Monoclinic Hf2MoSi2 from first principles

This crystal was derived from Hf2FeSi2 (C2/m; itself a constructed crystal) by replacing Fe by Mo.

How was it computed?
The geometry is from PBEsol (VASP, 500 eV cutoff) under symmetry constraints. Values from the machine-learned potential PET-OMat-S follow a separate relaxation.

Computing times, on virtual CPUs of a shared Intel Xeon server
Method | k-points | One run
PBEsol (VASP) | 9×9×4 | 2.5 min on 4 CPUs
r2SCAN (VASP) | 9×9×4 | 5 min on 4 CPUs
PET-OMat-S | n/a | under 1 s on 1 CPU
One run is the wall time to compute the 10-atom cell from scratch, at fixed geometry with those k-points, plus any analysis of its bands, orbitals and charges, which differs between methods.

The density of states is a broadened average over interpolated bands, and can be 20% or more from the value at the Fermi level itself.

Where are the atoms?
The crystal is monoclinic (C2/m). Its primitive cell in extended XYZ format, in Å:
10
Lattice="5.4325 -1.7886 0.0821 5.4325 1.7886 0.0821 -4.8426 0 8.5221" pbc="T T T"
Si -0.427 0 8.036
Si 6.449 0 0.65
Si 2.26 0 5.28
Si 3.762 0 3.406
Mo 2.506 0 1.17
Mo 3.516 0 7.517
Hf -0.72 0 1.592
Hf 6.743 0 7.095
Hf -0.827 0 5.24
Hf 6.849 0 3.446

What does the calculation predict?
Property | Method and value
Formation energy (eV/atom) | PBEsol gives −0.693, PET-OMat-S gives −0.636
Volume per atom (Å³) | PBEsol gives 16.70, PET-OMat-S gives 17.13
Bulk modulus (GPa) | PET-OMat-S gives 162
Density of states at E_F (states/eV per atom) | PBEsol gives 0.51

It has no band gap in PBEsol, and the states at the Fermi level are mainly Hf d and Mo d.

What is known of its stability?
At 0 K, PET-OMat-S finds no imaginary vibration in a supercell of 40 atoms.